Relaxed structures from a DFT study of these cases:
- a 2-atom Zn cluster on Ru(0001)
- a single Zn adatom on Ru(0001)
- a 3-atom Zn cluster on Ru(0001)
- a 4-atom Zn cluster on Ru(0001)
- a 5-atom Zn cluster on Ru(0001)
- a 6-atom Zn cluster on Ru(0001)

They can include metastable forms and reference structures, such as a clean host or a free molecule. Learned potentials proposed many of the starting structures, and made any amorphous part.

A slab (Ru64Zn3), relaxed in r2SCAN+rVV10 with the first 32 atoms held:
67
Lattice="10.7864 0 0 5.3932 9.3413 0 0 0 24.9" pbc="T T F"
Ru 0 0 2
Ru 2.697 0 2
Ru 5.393 0 2
Ru 8.09 0 2
Ru 1.348 2.335 2
Ru 4.045 2.335 2
Ru 6.742 2.335 2
Ru 9.438 2.335 2
Ru 2.697 4.671 2
Ru 5.393 4.671 2
Ru 8.09 4.671 2
Ru 10.786 4.671 2
Ru 4.045 7.006 2
Ru 6.742 7.006 2
Ru 9.438 7.006 2
Ru 12.135 7.006 2
Ru 2.697 1.557 4.127
Ru 5.393 1.557 4.127
Ru 8.09 1.557 4.127
Ru 10.786 1.557 4.127
Ru 4.045 3.892 4.127
Ru 6.742 3.892 4.127
Ru 9.438 3.892 4.127
Ru 12.135 3.892 4.127
Ru 5.393 6.228 4.127
Ru 8.09 6.228 4.127
Ru 10.786 6.228 4.127
Ru 13.483 6.228 4.127
Ru 6.742 8.563 4.127
Ru 9.438 8.563 4.127
Ru 12.135 8.563 4.127
Ru 14.831 8.563 4.127
Ru 2.704 -0.001 6.244
Ru 5.398 0.003 6.238
Ru 8.085 0.003 6.238
Ru 10.779 -0.001 6.244
Ru 6.741 2.33 6.238
Ru 12.134 2.341 6.249
Ru 5.398 4.664 6.244
Ru 8.085 4.665 6.244
Ru 10.791 4.668 6.248
Ru 13.478 4.668 6.249
Ru 6.742 7.006 6.238
Ru 9.441 7.013 6.244
Ru 14.828 7.013 6.244
Ru 4.044 2.336 6.256
Ru 9.438 2.336 6.256
Ru 12.134 7.005 6.256
Ru 2.699 1.562 8.31
Ru 5.384 1.562 8.298
Ru 8.098 1.562 8.298
Ru 10.785 1.562 8.31
Ru 4.042 3.888 8.31
Ru 6.741 3.866 8.319
Ru 9.442 3.888 8.31
Ru 12.135 3.892 8.308
Ru 5.321 6.186 8.323
Ru 8.163 6.185 8.324
Ru 10.792 6.227 8.31
Ru 13.478 6.227 8.31
Ru 6.741 8.648 8.324
Ru 9.461 8.576 8.319
Ru 12.135 8.552 8.298
Ru 14.808 8.576 8.319
Zn 6.741 5.47 10.352
Zn 5.411 7.774 10.352
Zn 8.07 7.773 10.352

A slab (Ru64Zn3), relaxed in r2SCAN+rVV10 with the first 32 atoms held:
67
Lattice="10.7864 0 0 5.3932 9.3413 0 0 0 24.9" pbc="T T F"
Ru 0 0 2
Ru 2.697 0 2
Ru 5.393 0 2
Ru 8.09 0 2
Ru 1.348 2.335 2
Ru 4.045 2.335 2
Ru 6.742 2.335 2
Ru 9.438 2.335 2
Ru 2.697 4.671 2
Ru 5.393 4.671 2
Ru 8.09 4.671 2
Ru 10.786 4.671 2
Ru 4.045 7.006 2
Ru 6.742 7.006 2
Ru 9.438 7.006 2
Ru 12.135 7.006 2
Ru 2.697 1.557 4.127
Ru 5.393 1.557 4.127
Ru 8.09 1.557 4.127
Ru 10.786 1.557 4.127
Ru 4.045 3.892 4.127
Ru 6.742 3.892 4.127
Ru 9.438 3.892 4.127
Ru 12.135 3.892 4.127
Ru 5.393 6.228 4.127
Ru 8.09 6.228 4.127
Ru 10.786 6.228 4.127
Ru 13.483 6.228 4.127
Ru 6.742 8.563 4.127
Ru 9.438 8.563 4.127
Ru 12.135 8.563 4.127
Ru 14.831 8.563 4.127
Ru 2.708 0.007 6.242
Ru 8.084 0.006 6.242
Ru 10.789 0.013 6.247
Ru 1.35 2.333 6.245
Ru 9.442 2.333 6.245
Ru 2.702 4.675 6.244
Ru 5.396 4.663 6.242
Ru 8.09 4.675 6.244
Ru 10.788 4.672 6.249
Ru 6.754 7.002 6.247
Ru 9.437 7.009 6.245
Ru 12.141 7.009 6.245
Ru 14.824 7.002 6.248
Ru 5.396 0.005 6.259
Ru 4.051 2.335 6.259
Ru 6.741 2.335 6.259
Ru 2.698 1.566 8.306
Ru 5.395 1.558 8.305
Ru 8.092 1.566 8.306
Ru 10.788 1.612 8.33
Ru 4.04 3.891 8.306
Ru 6.75 3.89 8.306
Ru 9.434 3.89 8.305
Ru 12.143 3.89 8.305
Ru 5.396 6.16 8.315
Ru 8.138 6.202 8.33
Ru 10.789 6.236 8.305
Ru 13.438 6.202 8.33
Ru 6.803 8.599 8.315
Ru 9.446 8.56 8.306
Ru 12.131 8.56 8.306
Ru 14.774 8.599 8.315
Zn 4.051 7.009 10.328
Zn 6.741 7.01 10.329
Zn 5.396 9.339 10.329

A slab (Ru64Zn3), relaxed in r2SCAN+rVV10 with the first 32 atoms held:
67
Lattice="10.7864 0 0 5.3932 9.3413 0 0 0 24.9" pbc="T T F"
Ru 0 0 2
Ru 2.697 0 2
Ru 5.393 0 2
Ru 8.09 0 2
Ru 1.348 2.335 2
Ru 4.045 2.335 2
Ru 6.742 2.335 2
Ru 9.438 2.335 2
Ru 2.697 4.671 2
Ru 5.393 4.671 2
Ru 8.09 4.671 2
Ru 10.786 4.671 2
Ru 4.045 7.006 2
Ru 6.742 7.006 2
Ru 9.438 7.006 2
Ru 12.135 7.006 2
Ru 2.697 1.557 4.127
Ru 5.393 1.557 4.127
Ru 8.09 1.557 4.127
Ru 10.786 1.557 4.127
Ru 4.045 3.892 4.127
Ru 6.742 3.892 4.127
Ru 9.438 3.892 4.127
Ru 12.135 3.892 4.127
Ru 5.393 6.228 4.127
Ru 8.09 6.228 4.127
Ru 10.786 6.228 4.127
Ru 13.483 6.228 4.127
Ru 6.742 8.563 4.127
Ru 9.438 8.563 4.127
Ru 12.135 8.563 4.127
Ru 14.831 8.563 4.127
Ru 2.705 0.005 6.241
Ru 8.082 0.005 6.242
Ru 10.787 0.011 6.247
Ru 1.348 2.332 6.245
Ru 9.439 2.332 6.244
Ru 2.7 4.673 6.244
Ru 5.394 4.662 6.242
Ru 8.088 4.673 6.244
Ru 10.787 4.671 6.249
Ru 6.752 7.001 6.247
Ru 9.435 7.007 6.245
Ru 12.138 7.008 6.244
Ru 14.822 7 6.247
Ru 5.394 0.004 6.259
Ru 4.049 2.334 6.259
Ru 6.738 2.333 6.259
Ru 2.696 1.566 8.306
Ru 5.394 1.557 8.306
Ru 8.091 1.566 8.306
Ru 10.787 1.612 8.33
Ru 4.037 3.889 8.306
Ru 6.75 3.889 8.306
Ru 9.43 3.888 8.305
Ru 12.143 3.888 8.305
Ru 5.393 6.158 8.315
Ru 8.138 6.201 8.33
Ru 10.787 6.237 8.305
Ru 13.436 6.2 8.33
Ru 6.801 8.598 8.317
Ru 9.445 8.558 8.306
Ru 12.128 8.558 8.306
Ru 14.771 8.597 8.315
Zn 4.047 7.007 10.328
Zn 6.74 7.008 10.327
Zn 5.393 9.339 10.327

A slab (Ru64Zn3), relaxed in r2SCAN+rVV10 with the first 32 atoms held:
67
Lattice="10.7864 0 0 5.3932 9.3413 0 0 0 24.9" pbc="T T F"
Ru 0 0 2
Ru 2.697 0 2
Ru 5.393 0 2
Ru 8.09 0 2
Ru 1.348 2.335 2
Ru 4.045 2.335 2
Ru 6.742 2.335 2
Ru 9.438 2.335 2
Ru 2.697 4.671 2
Ru 5.393 4.671 2
Ru 8.09 4.671 2
Ru 10.786 4.671 2
Ru 4.045 7.006 2
Ru 6.742 7.006 2
Ru 9.438 7.006 2
Ru 12.135 7.006 2
Ru 2.697 1.557 4.127
Ru 5.393 1.557 4.127
Ru 8.09 1.557 4.127
Ru 10.786 1.557 4.127
Ru 4.045 3.892 4.127
Ru 6.742 3.892 4.127
Ru 9.438 3.892 4.127
Ru 12.135 3.892 4.127
Ru 5.393 6.228 4.127
Ru 8.09 6.228 4.127
Ru 10.786 6.228 4.127
Ru 13.483 6.228 4.127
Ru 6.742 8.563 4.127
Ru 9.438 8.563 4.127
Ru 12.135 8.563 4.127
Ru 14.831 8.563 4.127
Ru 8.095 0.003 6.238
Ru 10.782 0.003 6.238
Ru 4.045 2.341 6.249
Ru 9.438 2.33 6.239
Ru 2.702 4.668 6.249
Ru 5.388 4.668 6.249
Ru 8.095 4.664 6.244
Ru 10.781 4.664 6.244
Ru 6.739 7.013 6.244
Ru 9.438 7.006 6.238
Ru 12.138 7.013 6.244
Ru 8.082 9.34 6.244
Ru 10.795 9.34 6.244
Ru 1.349 2.336 6.255
Ru 6.74 2.336 6.256
Ru 4.045 7.005 6.256
Ru 2.695 1.561 8.31
Ru 5.395 1.561 8.31
Ru 8.08 1.563 8.299
Ru 10.797 1.563 8.299
Ru 4.045 3.892 8.309
Ru 6.739 3.888 8.31
Ru 9.438 3.867 8.32
Ru 12.138 3.888 8.31
Ru 5.388 6.227 8.31
Ru 8.015 6.184 8.324
Ru 10.861 6.184 8.324
Ru 13.489 6.227 8.31
Ru 6.718 8.577 8.32
Ru 9.438 8.65 8.325
Ru 12.159 8.577 8.32
Ru 14.832 8.551 8.299
Zn 9.438 5.477 10.353
Zn 8.109 7.772 10.352
Zn 10.768 7.771 10.352

A slab (Ru64Zn3), relaxed in RPBE with the first 32 atoms held:
67
Lattice="10.9376 0 0 5.4688 9.4723 0 0 0 25.2491" pbc="T T F"
Ru 0 0 2.028
Ru 2.735 0 2.028
Ru 5.469 0 2.028
Ru 8.203 0 2.028
Ru 1.367 2.368 2.028
Ru 4.102 2.368 2.028
Ru 6.837 2.368 2.028
Ru 9.57 2.368 2.028
Ru 2.735 4.737 2.028
Ru 5.469 4.737 2.028
Ru 8.203 4.737 2.028
Ru 10.937 4.737 2.028
Ru 4.102 7.104 2.028
Ru 6.836 7.104 2.028
Ru 9.57 7.104 2.028
Ru 12.305 7.104 2.028
Ru 2.735 1.579 4.185
Ru 5.469 1.579 4.185
Ru 8.203 1.579 4.185
Ru 10.937 1.579 4.185
Ru 4.102 3.947 4.185
Ru 6.836 3.947 4.185
Ru 9.57 3.947 4.185
Ru 12.305 3.947 4.185
Ru 5.469 6.315 4.185
Ru 8.203 6.315 4.185
Ru 10.937 6.315 4.185
Ru 13.672 6.315 4.185
Ru 6.837 8.683 4.185
Ru 9.57 8.683 4.185
Ru 12.305 8.683 4.185
Ru 15.039 8.683 4.185
Ru 8.209 0.004 6.326
Ru 10.932 0.003 6.326
Ru 1.368 2.369 6.341
Ru 4.102 2.374 6.335
Ru 6.835 2.369 6.341
Ru 9.57 2.362 6.326
Ru 2.739 4.734 6.335
Ru 5.464 4.734 6.335
Ru 8.207 4.733 6.333
Ru 10.934 4.733 6.333
Ru 4.102 7.103 6.341
Ru 6.835 7.109 6.333
Ru 9.57 7.104 6.321
Ru 12.306 7.109 6.333
Ru 8.199 9.471 6.333
Ru 10.942 9.471 6.333
Ru 2.733 1.585 8.422
Ru 5.47 1.585 8.422
Ru 8.192 1.585 8.41
Ru 10.949 1.585 8.41
Ru 4.102 3.947 8.42
Ru 6.832 3.943 8.422
Ru 9.57 3.917 8.429
Ru 12.309 3.943 8.422
Ru 5.463 6.313 8.422
Ru 8.133 6.274 8.444
Ru 11.008 6.274 8.444
Ru 13.678 6.313 8.422
Ru 6.81 8.698 8.43
Ru 12.331 8.698 8.43
Ru 15.039 8.671 8.41
Ru 9.571 8.764 8.444
Zn 9.57 5.495 10.536
Zn 8.177 7.909 10.536
Zn 10.964 7.909 10.536

A slab (Ru64Zn3), relaxed in PBEsol with the first 32 atoms held:
67
Lattice="10.7644 0 0 5.3822 9.3222 0 0 0 24.8492" pbc="T T F"
Ru 0 0 1.996
Ru 2.692 0 1.996
Ru 5.382 0 1.996
Ru 8.073 0 1.996
Ru 1.345 2.33 1.996
Ru 4.037 2.33 1.996
Ru 6.728 2.33 1.996
Ru 9.419 2.33 1.996
Ru 2.692 4.662 1.996
Ru 5.382 4.662 1.996
Ru 8.073 4.662 1.996
Ru 10.764 4.662 1.996
Ru 4.037 6.992 1.996
Ru 6.728 6.992 1.996
Ru 9.419 6.992 1.996
Ru 12.11 6.992 1.996
Ru 2.692 1.554 4.119
Ru 5.382 1.554 4.119
Ru 8.073 1.554 4.119
Ru 10.764 1.554 4.119
Ru 4.037 3.884 4.119
Ru 6.728 3.884 4.119
Ru 9.419 3.884 4.119
Ru 12.11 3.884 4.119
Ru 5.382 6.215 4.119
Ru 8.073 6.215 4.119
Ru 10.764 6.215 4.119
Ru 13.456 6.215 4.119
Ru 6.728 8.546 4.119
Ru 9.419 8.546 4.119
Ru 12.11 8.546 4.119
Ru 14.801 8.546 4.119
Ru 8.078 0.003 6.226
Ru 10.76 0.003 6.226
Ru 1.347 2.331 6.243
Ru 4.037 2.336 6.237
Ru 6.727 2.331 6.243
Ru 9.419 2.325 6.226
Ru 2.696 4.658 6.237
Ru 5.377 4.658 6.237
Ru 8.079 4.655 6.232
Ru 10.759 4.655 6.232
Ru 4.037 6.991 6.243
Ru 6.725 6.999 6.232
Ru 9.419 6.992 6.226
Ru 12.113 6.999 6.232
Ru 8.065 9.321 6.232
Ru 10.773 9.321 6.232
Ru 2.689 1.558 8.295
Ru 5.384 1.558 8.295
Ru 8.063 1.559 8.284
Ru 10.775 1.559 8.284
Ru 4.037 3.885 8.294
Ru 6.725 3.88 8.295
Ru 9.419 3.859 8.305
Ru 12.113 3.88 8.295
Ru 5.377 6.215 8.295
Ru 7.999 6.171 8.309
Ru 10.839 6.171 8.309
Ru 13.461 6.215 8.295
Ru 14.801 8.534 8.284
Ru 6.704 8.56 8.305
Ru 9.419 8.632 8.31
Ru 12.134 8.56 8.305
Zn 9.419 5.466 10.334
Zn 8.092 7.756 10.333
Zn 10.746 7.756 10.333

A slab (Ru64Zn4), relaxed in r2SCAN+rVV10 with the first 32 atoms held:
68
Lattice="10.7864 0 0 5.3932 9.3413 0 0 0 24.9" pbc="T T F"
Ru 0 0 2
Ru 2.697 0 2
Ru 5.393 0 2
Ru 8.09 0 2
Ru 1.348 2.335 2
Ru 4.045 2.335 2
Ru 6.742 2.335 2
Ru 9.438 2.335 2
Ru 2.697 4.671 2
Ru 5.393 4.671 2
Ru 8.09 4.671 2
Ru 10.786 4.671 2
Ru 4.045 7.006 2
Ru 6.742 7.006 2
Ru 9.438 7.006 2
Ru 12.135 7.006 2
Ru 2.697 1.557 4.127
Ru 5.393 1.557 4.127
Ru 8.09 1.557 4.127
Ru 10.786 1.557 4.127
Ru 4.045 3.892 4.127
Ru 6.742 3.892 4.127
Ru 9.438 3.892 4.127
Ru 12.135 3.892 4.127
Ru 5.393 6.228 4.127
Ru 8.09 6.228 4.127
Ru 10.786 6.228 4.127
Ru 13.483 6.228 4.127
Ru 6.742 8.563 4.127
Ru 9.438 8.563 4.127
Ru 12.135 8.563 4.127
Ru 14.831 8.563 4.127
Ru 0.01 0.003 6.233
Ru 5.388 0.009 6.241
Ru 8.091 0.005 6.234
Ru 6.74 2.337 6.243
Ru 2.704 4.667 6.245
Ru 8.088 4.674 6.243
Ru 10.791 4.673 6.24
Ru 6.743 7.009 6.246
Ru 9.443 7.009 6.247
Ru 12.129 7.006 6.247
Ru 2.699 0.004 6.259
Ru 1.354 2.335 6.252
Ru 4.046 2.335 6.254
Ru 9.442 2.339 6.254
Ru 5.392 4.673 6.255
Ru 4.057 7.002 6.256
Ru 10.848 1.538 8.311
Ru 2.695 1.556 8.304
Ru 5.388 1.562 8.303
Ru 8.042 1.569 8.333
Ru 4.055 3.888 8.306
Ru 6.735 3.902 8.306
Ru 12.135 3.887 8.305
Ru 9.452 3.954 8.322
Ru 5.44 6.212 8.333
Ru 8.092 6.226 8.308
Ru 10.749 6.202 8.329
Ru 13.483 6.161 8.317
Ru 6.744 8.564 8.307
Ru 9.439 8.561 8.305
Ru 12.085 8.599 8.31
Ru 14.887 8.587 8.305
Zn 9.378 2.327 10.302
Zn 14.811 7.029 10.339
Zn 12.154 7.057 10.333
Zn 8.052 0.021 10.381

A slab (Ru64Zn4), relaxed in r2SCAN+rVV10 with the first 32 atoms held:
68
Lattice="10.7864 0 0 5.3932 9.3413 0 0 0 24.9" pbc="T T F"
Ru 0 0 2
Ru 2.697 0 2
Ru 5.393 0 2
Ru 8.09 0 2
Ru 1.348 2.335 2
Ru 4.045 2.335 2
Ru 6.742 2.335 2
Ru 9.438 2.335 2
Ru 2.697 4.671 2
Ru 5.393 4.671 2
Ru 8.09 4.671 2
Ru 10.786 4.671 2
Ru 4.045 7.006 2
Ru 6.742 7.006 2
Ru 9.438 7.006 2
Ru 12.135 7.006 2
Ru 2.697 1.557 4.127
Ru 5.393 1.557 4.127
Ru 8.09 1.557 4.127
Ru 10.786 1.557 4.127
Ru 4.045 3.892 4.127
Ru 6.742 3.892 4.127
Ru 9.438 3.892 4.127
Ru 12.135 3.892 4.127
Ru 5.393 6.228 4.127
Ru 8.09 6.228 4.127
Ru 10.786 6.228 4.127
Ru 13.483 6.228 4.127
Ru 6.742 8.563 4.127
Ru 9.438 8.563 4.127
Ru 12.135 8.563 4.127
Ru 14.831 8.563 4.127
Ru 2.692 0 6.243
Ru 5.39 0.008 6.231
Ru 8.099 0.005 6.248
Ru 10.782 0.005 6.233
Ru 6.737 2.335 6.25
Ru 9.44 2.329 6.233
Ru 8.093 4.665 6.244
Ru 10.784 4.666 6.243
Ru 4.043 7.002 6.25
Ru 6.738 7.012 6.244
Ru 9.436 7.005 6.232
Ru 12.14 7 6.231
Ru 1.355 2.339 6.263
Ru 4.043 2.34 6.262
Ru 2.7 4.667 6.262
Ru 5.391 4.669 6.251
Ru 2.699 1.556 8.313
Ru 5.388 1.575 8.31
Ru 8.099 1.617 8.318
Ru 10.795 1.562 8.299
Ru 4.05 3.895 8.309
Ru 6.744 3.882 8.312
Ru 9.436 3.869 8.32
Ru 12.135 3.895 8.313
Ru 5.386 6.235 8.312
Ru 8.014 6.184 8.324
Ru 10.851 6.195 8.312
Ru 13.495 6.214 8.31
Ru 12.102 8.544 8.306
Ru 14.888 8.541 8.318
Ru 6.721 8.573 8.32
Ru 9.442 8.635 8.312
Zn 13.364 9.273 10.287
Zn 9.479 5.519 10.352
Zn 8.171 7.786 10.352
Zn 10.844 7.818 10.387

A slab (Ru64Zn4), relaxed in r2SCAN+rVV10 with the first 32 atoms held:
68
Lattice="10.7864 0 0 5.3932 9.3413 0 0 0 24.9" pbc="T T F"
Ru 0 0 2
Ru 2.697 0 2
Ru 5.393 0 2
Ru 8.09 0 2
Ru 1.348 2.335 2
Ru 4.045 2.335 2
Ru 6.742 2.335 2
Ru 9.438 2.335 2
Ru 2.697 4.671 2
Ru 5.393 4.671 2
Ru 8.09 4.671 2
Ru 10.786 4.671 2
Ru 4.045 7.006 2
Ru 6.742 7.006 2
Ru 9.438 7.006 2
Ru 12.135 7.006 2
Ru 2.697 1.557 4.127
Ru 5.393 1.557 4.127
Ru 8.09 1.557 4.127
Ru 10.786 1.557 4.127
Ru 4.045 3.892 4.127
Ru 6.742 3.892 4.127
Ru 9.438 3.892 4.127
Ru 12.135 3.892 4.127
Ru 5.393 6.228 4.127
Ru 8.09 6.228 4.127
Ru 10.786 6.228 4.127
Ru 13.483 6.228 4.127
Ru 6.742 8.563 4.127
Ru 9.438 8.563 4.127
Ru 12.135 8.563 4.127
Ru 14.831 8.563 4.127
Ru 2.704 0.005 6.242
Ru 10.785 0.005 6.241
Ru 4.036 2.344 6.234
Ru 9.452 2.344 6.235
Ru 5.396 4.667 6.241
Ru 8.093 4.667 6.241
Ru 6.744 7.008 6.247
Ru 9.445 7.011 6.242
Ru 12.137 6.994 6.234
Ru 14.829 7.011 6.242
Ru 1.351 2.338 6.262
Ru 6.745 2.345 6.256
Ru 2.699 4.672 6.262
Ru 10.79 4.672 6.262
Ru 10.782 9.339 6.255
Ru 13.493 9.339 6.256
Ru 2.695 1.556 8.306
Ru 5.351 1.585 8.324
Ru 8.136 1.584 8.326
Ru 10.792 1.556 8.307
Ru 4.047 3.898 8.306
Ru 9.44 3.898 8.307
Ru 12.137 3.894 8.305
Ru 6.744 3.959 8.321
Ru 5.388 6.225 8.301
Ru 8.099 6.226 8.301
Ru 10.785 6.227 8.306
Ru 13.489 6.227 8.306
Ru 9.385 8.532 8.322
Ru 12.137 8.513 8.324
Ru 14.89 8.532 8.321
Ru 6.744 8.572 8.301
Zn 6.739 2.442 10.348
Zn 10.701 9.293 10.348
Zn 13.575 9.287 10.348
Zn 6.749 0.782 12.219

A slab (Ru64Zn4), relaxed in r2SCAN+rVV10 with the first 32 atoms held:
68
Lattice="10.7864 0 0 5.3932 9.3413 0 0 0 24.9" pbc="T T F"
Ru 0 0 2
Ru 2.697 0 2
Ru 5.393 0 2
Ru 8.09 0 2
Ru 1.348 2.335 2
Ru 4.045 2.335 2
Ru 6.742 2.335 2
Ru 9.438 2.335 2
Ru 2.697 4.671 2
Ru 5.393 4.671 2
Ru 8.09 4.671 2
Ru 10.786 4.671 2
Ru 4.045 7.006 2
Ru 6.742 7.006 2
Ru 9.438 7.006 2
Ru 12.135 7.006 2
Ru 2.697 1.557 4.127
Ru 5.393 1.557 4.127
Ru 8.09 1.557 4.127
Ru 10.786 1.557 4.127
Ru 4.045 3.892 4.127
Ru 6.742 3.892 4.127
Ru 9.438 3.892 4.127
Ru 12.135 3.892 4.127
Ru 5.393 6.228 4.127
Ru 8.09 6.228 4.127
Ru 10.786 6.228 4.127
Ru 13.483 6.228 4.127
Ru 6.742 8.563 4.127
Ru 9.438 8.563 4.127
Ru 12.135 8.563 4.127
Ru 14.831 8.563 4.127
Ru 1.352 2.337 6.244
Ru 6.737 2.338 6.244
Ru 9.438 2.336 6.245
Ru 2.703 4.674 6.236
Ru 5.387 4.674 6.236
Ru 8.086 4.673 6.244
Ru 10.79 4.673 6.244
Ru 4.045 6.999 6.236
Ru 9.438 7.011 6.249
Ru 5.393 9.337 6.243
Ru 8.094 9.339 6.249
Ru 10.781 9.339 6.249
Ru 13.483 9.336 6.244
Ru 4.045 2.332 6.254
Ru 6.744 7.008 6.254
Ru 12.132 7.008 6.254
Ru 8.048 1.533 8.336
Ru 10.828 1.532 8.337
Ru 2.702 1.553 8.309
Ru 5.388 1.553 8.309
Ru 4.045 3.886 8.297
Ru 6.699 3.918 8.304
Ru 9.438 3.941 8.337
Ru 12.177 3.917 8.304
Ru 5.398 6.23 8.297
Ru 8.091 6.234 8.308
Ru 10.786 6.234 8.309
Ru 13.477 6.231 8.297
Ru 14.832 8.514 8.305
Ru 6.748 8.56 8.308
Ru 9.438 8.563 8.31
Ru 12.129 8.56 8.309
Zn 9.433 0.658 10.363
Zn 7.977 3.168 10.363
Zn 10.899 3.174 10.363
Zn 9.441 2.341 12.204

A slab (Ru64Zn4), relaxed in RPBE with the first 32 atoms held:
68
Lattice="10.9376 0 0 5.4688 9.4723 0 0 0 25.2491" pbc="T T F"
Ru 0 0 2.028
Ru 2.735 0 2.028
Ru 5.469 0 2.028
Ru 8.203 0 2.028
Ru 1.367 2.368 2.028
Ru 4.102 2.368 2.028
Ru 6.837 2.368 2.028
Ru 9.57 2.368 2.028
Ru 2.735 4.737 2.028
Ru 5.469 4.737 2.028
Ru 8.203 4.737 2.028
Ru 10.937 4.737 2.028
Ru 4.102 7.104 2.028
Ru 6.836 7.104 2.028
Ru 9.57 7.104 2.028
Ru 12.305 7.104 2.028
Ru 2.735 1.579 4.185
Ru 5.469 1.579 4.185
Ru 8.203 1.579 4.185
Ru 10.937 1.579 4.185
Ru 4.102 3.947 4.185
Ru 6.836 3.947 4.185
Ru 9.57 3.947 4.185
Ru 12.305 3.947 4.185
Ru 5.469 6.315 4.185
Ru 8.203 6.315 4.185
Ru 10.937 6.315 4.185
Ru 13.672 6.315 4.185
Ru 6.837 8.683 4.185
Ru 9.57 8.683 4.185
Ru 12.305 8.683 4.185
Ru 15.039 8.683 4.185
Ru 2.731 0 6.332
Ru 5.466 0.006 6.323
Ru 8.211 0.005 6.334
Ru 10.933 0.005 6.32
Ru 1.374 2.372 6.348
Ru 4.1 2.372 6.348
Ru 6.831 2.369 6.335
Ru 9.573 2.362 6.321
Ru 2.737 4.733 6.348
Ru 5.466 4.735 6.337
Ru 8.206 4.733 6.332
Ru 10.936 4.734 6.332
Ru 4.1 7.1 6.335
Ru 6.835 7.108 6.332
Ru 9.569 7.104 6.318
Ru 12.309 7.099 6.323
Ru 2.737 1.579 8.424
Ru 5.463 1.599 8.421
Ru 8.209 1.636 8.427
Ru 10.947 1.584 8.41
Ru 4.106 3.95 8.42
Ru 6.838 3.937 8.422
Ru 9.568 3.922 8.43
Ru 12.306 3.949 8.424
Ru 5.461 6.322 8.422
Ru 8.13 6.273 8.441
Ru 11 6.283 8.431
Ru 13.686 6.3 8.421
Ru 6.813 8.694 8.43
Ru 12.28 8.669 8.43
Ru 15.092 8.66 8.427
Ru 9.574 8.754 8.431
Zn 9.609 5.554 10.539
Zn 8.247 7.914 10.538
Zn 13.58 9.419 10.482
Zn 11.006 7.933 10.573

A slab (Ru64Zn4), relaxed in PBEsol with the first 32 atoms held:
68
Lattice="10.7644 0 0 5.3822 9.3222 0 0 0 24.8492" pbc="T T F"
Ru 0 0 1.996
Ru 2.692 0 1.996
Ru 5.382 0 1.996
Ru 8.073 0 1.996
Ru 1.345 2.33 1.996
Ru 4.037 2.33 1.996
Ru 6.728 2.33 1.996
Ru 9.419 2.33 1.996
Ru 2.692 4.662 1.996
Ru 5.382 4.662 1.996
Ru 8.073 4.662 1.996
Ru 10.764 4.662 1.996
Ru 4.037 6.992 1.996
Ru 6.728 6.992 1.996
Ru 9.419 6.992 1.996
Ru 12.11 6.992 1.996
Ru 2.692 1.554 4.119
Ru 5.382 1.554 4.119
Ru 8.073 1.554 4.119
Ru 10.764 1.554 4.119
Ru 4.037 3.884 4.119
Ru 6.728 3.884 4.119
Ru 9.419 3.884 4.119
Ru 12.11 3.884 4.119
Ru 5.382 6.215 4.119
Ru 8.073 6.215 4.119
Ru 10.764 6.215 4.119
Ru 13.456 6.215 4.119
Ru 6.728 8.546 4.119
Ru 9.419 8.546 4.119
Ru 12.11 8.546 4.119
Ru 14.801 8.546 4.119
Ru 2.687 0.001 6.232
Ru 5.379 0.008 6.221
Ru 8.082 0.005 6.235
Ru 10.76 0.005 6.223
Ru 1.352 2.334 6.249
Ru 4.035 2.334 6.249
Ru 6.723 2.331 6.237
Ru 9.421 2.324 6.223
Ru 2.693 4.659 6.249
Ru 5.38 4.66 6.239
Ru 8.076 4.657 6.232
Ru 10.763 4.658 6.231
Ru 4.035 6.988 6.237
Ru 6.725 6.996 6.232
Ru 9.417 6.991 6.218
Ru 12.115 6.985 6.221
Ru 2.693 1.555 8.298
Ru 5.377 1.572 8.296
Ru 8.081 1.611 8.303
Ru 10.773 1.559 8.285
Ru 4.041 3.887 8.293
Ru 6.729 3.874 8.297
Ru 9.418 3.862 8.305
Ru 12.112 3.886 8.298
Ru 5.373 6.221 8.297
Ru 8 6.173 8.31
Ru 10.827 6.183 8.298
Ru 13.469 6.201 8.296
Ru 12.081 8.528 8.292
Ru 14.854 8.523 8.303
Ru 6.707 8.556 8.305
Ru 9.422 8.616 8.298
Zn 9.458 5.502 10.34
Zn 8.148 7.771 10.34
Zn 13.344 9.258 10.276
Zn 10.821 7.801 10.372
